Relaxed structures: Fd-3m MgAl2O4(100) on I4/mmm Ba2ZnN2(001)

1 cell of MgAl2O4(100) on 2 of Ba2ZnN2(001), with [01-1] along [1-10]; the film is strained by +2.9% and +2.9% in the plane and −3.2% along its normal. The learned potential PET-MAD placed the film on the substrate, for up to three pairs of terminations. DFT then relaxed up to 6 Å on each side of the interface, with the rest of the substrate held and the rest of the film rigid, and the same atoms of each slab alone.

The interface (18 Al, 16 Ba, 9 Mg, 16 N, 36 O and 8 Zn atoms), relaxed in r2SCAN+rVV10:
103
Lattice="4.1458 4.1458 0 -4.1458 4.1458 0 0 0 57.6" pbc="T T F"
Ba -4.135 4.144 7.049
Ba 0.011 4.144 7.049
N -2.063 2.071 7.436
N -2.063 6.216 7.436
Zn -2.07 2.073 9.242
Zn -2.07 6.219 9.242
N -2.077 2.079 11.059
N 2.069 2.079 11.059
Ba -0.003 4.145 11.2
Ba 4.143 4.145 11.2
Ba -2.073 2.073 13.634
Ba 2.073 2.073 13.634
N 0 0 13.816
N 0 4.146 13.816
Zn 0 0 15.64
Zn 0 4.146 15.64
N 0 0 17.464
N 0 4.146 17.464
Ba -2.073 2.073 17.646
Ba 2.073 2.073 17.646
Ba 0 0 20.091
Ba 0 4.146 20.091
N -2.073 2.073 20.273
N 2.073 2.073 20.273
Zn -2.073 2.073 22.097
Zn 2.073 2.073 22.097
N -2.073 2.073 23.921
N 2.073 2.073 23.921
Ba 0 0 24.103
Ba 0 4.146 24.103
Ba -2.085 2.096 26.535
Ba 2.068 2.097 26.562
N -0.002 8.135 26.621
N 0.013 4.123 26.796
Zn -0.043 0.165 28.408
Zn -0.028 4.28 28.583
N -0.048 0.716 30.105
N -0.21 4.514 30.376
Ba -2.15 2.334 30.607
Ba 1.95 2.225 30.789
Al -0.03 4.361 32.166
O 1.669 4.45 32.411
O -1.657 4.11 32.707
Mg 2.739 4.778 33.926
Al -1.873 4.303 34.508
O -1.696 6.274 34.548
O 0.056 4.488 34.626
O -2.099 2.284 34.732
O -3.871 4.103 34.663
Al 0.113 6.307 34.854
Mg 1.145 3.166 35.591
O -2.059 4.157 36.482
Al -1.912 2.226 36.601
Al -3.97 4.292 36.599
O 2.36 4.398 36.623
O 0.297 6.519 36.643
O 0.008 2.058 36.668
Mg -0.904 5.296 37.573
O 0.022 0.268 38.478
O -1.791 2.072 38.477
Al 0.151 2.205 38.546
Al 2.224 4.278 38.546
O 2.095 2.341 38.614
O 0.282 4.144 38.614
Mg -2.958 3.242 39.521
O 0.285 2.336 40.429
O 2.09 4.149 40.429
Al 0.151 4.278 40.497
Al -1.922 6.351 40.497
O -1.788 4.409 40.565
O 0.017 6.221 40.565
Mg -0.885 1.169 41.474
Al -1.921 4.278 42.448
O 0.021 4.413 42.38
O -1.791 6.217 42.38
Al 0.151 6.351 42.449
O -2.051 2.341 42.517
O -3.864 4.144 42.517
Mg 1.188 3.242 43.423
O -2.056 4.149 44.332
O 0.285 6.482 44.332
Al -1.922 2.206 44.4
Al -3.995 4.278 44.4
O 0.017 2.075 44.468
O 2.358 4.409 44.467
Mg -0.929 5.355 45.364
O 0.02 0.26 46.3
O -1.799 2.067 46.271
Al 0.142 2.224 46.333
O 0.331 4.22 46.328
Al 2.258 4.281 46.373
O 2.071 2.364 46.467
Mg -3.059 3.118 47.336
Al 0.139 4.376 48.123
O 0.2 2.473 48.15
O -1.751 4.281 48.311
Al 2.1 2.208 48.43
O 2.06 4.2 48.385
O -0.152 6.162 48.452
Mg -0.732 1.447 49.555
Al -2.162 4.059 50.039
O 1.265 1.447 50.144
O -1.734 2.596 50.661

The strained slab of Fd-3m MgAl2O4(100) alone (18 Al, 9 Mg and 36 O atoms), relaxed in r2SCAN+rVV10:
63
Lattice="4.1458 4.1458 0 -4.1458 4.1458 0 0 0 32" pbc="T T F"
O 1.783 4.507 6.801
O -1.222 3.385 7.332
Al 0.319 4.085 7.418
Mg -1.199 1.357 7.891
Al -1.954 4.178 9.04
O -1.751 6.069 9.018
O -3.941 4.136 9.096
O 0.124 4.469 9.158
O -2.209 2.273 9.321
Al 0.033 6.361 9.35
Mg 1.289 3.164 10.125
O -2.103 4.145 11.004
Al 0.126 0.188 11.098
Al -1.961 2.216 11.137
O 0.192 6.549 11.142
O 0.001 2.098 11.172
O 2.338 4.423 11.202
Mg -0.948 5.292 12.107
O 0 0.29 13.008
O -1.813 2.094 13.007
Al 0.129 2.228 13.076
O 2.073 2.363 13.144
O 0.26 4.166 13.144
Al 2.203 4.301 13.076
Mg -2.98 3.264 14.05
Al 2.202 2.228 15.027
O 0.264 2.358 14.959
O 2.068 4.171 14.959
Al 0.129 4.3 15.027
O -1.809 4.431 15.095
O -0.005 6.243 15.095
Mg -0.907 1.191 16.004
O 0 4.436 16.91
O -1.813 6.24 16.91
O -2.072 2.363 17.047
O -3.886 4.166 17.047
Al -1.943 4.301 16.978
Al 0.129 6.373 16.978
Mg 1.166 3.264 17.953
Al 0.129 0.154 18.93
Al -1.943 2.228 18.93
O -2.078 4.171 18.861
O 0.264 6.504 18.861
O -0.005 2.098 18.998
O 2.336 4.431 18.997
Mg -0.951 5.377 19.894
O -0.002 0.282 20.829
O -1.82 2.089 20.8
Al 0.12 2.246 20.863
O 0.31 4.242 20.858
Al 2.236 4.303 20.903
O 2.049 2.386 20.997
Mg -3.081 3.141 21.866
O 0.178 2.495 22.68
Al 0.118 4.398 22.653
O -1.773 4.303 22.84
O 2.039 4.222 22.915
Al 2.079 2.231 22.959
O -0.173 6.185 22.982
Mg -0.754 1.469 24.084
Al -2.184 4.082 24.569
O 1.244 1.469 24.674
O -1.756 2.618 25.191
